Relaxed crystal structures

Ba2(O2)F2 (C2/m), relaxed in r2SCAN:
{"group": "C2/m", "cell": {"a": 7.756, "b": 4.047, "c": 6.93, "beta": 96.12}, "sites": [["Ba", "4i", 0.1385, 0, 0.2334], ["O", "4i", 0.425, 0, 0.0571], ["F", "4i", 0.1713, 0, 0.621]]}

Ba5(BO3)3(CN) (C2221), relaxed in r2SCAN:
{"group": "C222_1", "cell": {"a": 10.475, "b": 14.746, "c": 8.013}, "sites": [["Ba", "4a", 0.2412, 0, 0], ["Ba", "4b", 0, 0.3609, 0.25], ["Ba", "4b", 0, 0.6449, 0.25], ["Ba", "8c", 0.1361, 0.1282, 0.434], ["B", "4a", 0.6268, 0, 0], ["B", "8c", 0.1948, 0.2102, 0.0306], ["C", "4b", 0, 0.8835, 0.25], ["O", "4a", 0.494, 0, 0], ["O", "8c", 0.1209, 0.1484, 0.117], ["O", "8c", 0.1448, 0.2941, 0.9912], ["O", "8c", 0.1799, 0.3119, 0.488], ["O", "8c", 0.1909, 0.4984, 0.1511], ["N", "4b", 0, 0.9629, 0.25]]}

Ba5(BO3)3Cl (C2221), relaxed in r2SCAN:
{"group": "C222_1", "cell": {"a": 10.491, "b": 14.917, "c": 7.914}, "sites": [["Ba", "4a", 0.2392, 0, 0], ["Ba", "4b", 0, 0.3589, 0.25], ["Ba", "4b", 0, 0.6369, 0.25], ["Ba", "8c", 0.1349, 0.1297, 0.4425], ["B", "4a", 0.6267, 0, 0], ["B", "8c", 0.1945, 0.2095, 0.0308], ["O", "4a", 0.4938, 0, 0], ["O", "8c", 0.1208, 0.1493, 0.1196], ["O", "8c", 0.1433, 0.2917, 0.9858], ["O", "8c", 0.1796, 0.3117, 0.4902], ["O", "8c", 0.1901, 0.4992, 0.1529], ["Cl", "4b", 0, 0.9529, 0.25]]}

Ba2ThO4 (Pbam), relaxed in r2SCAN:
{"group": "Pbam", "cell": {"a": 6.472, "b": 11.134, "c": 3.752}, "sites": [["Ba", "4g", 0.0554, 0.3217, 0], ["Th", "2b", 0, 0, 0.5], ["O", "4g", 0.2164, 0.0417, 0], ["O", "4h", 0.1413, 0.8125, 0.5]]}

Ba2Mg(BO3)2 (R-3m), relaxed in r2SCAN:
{"group": "R-3m", "cell": {"a": 5.352, "c": 16.563}, "sites": [["Ba", "6c", 0, 0, 0.2238], ["Mg", "3a", 0, 0, 0], ["B", "6c", 0, 0, 0.4101], ["O", "18h", 0.1495, 0.8505, 0.5908]]}

Ba2ThO4 (Pbca), relaxed in r2SCAN:
{"group": "Pbca", "cell": {"a": 6.42, "b": 6.408, "c": 13.614}, "sites": [["Ba", "8c", 0.0096, 0.0361, 0.3445], ["Th", "4a", 0, 0, 0], ["O", "8c", 0.2088, 0.2918, 0.0307], ["O", "8c", 0.9117, 0.9622, 0.164]]}
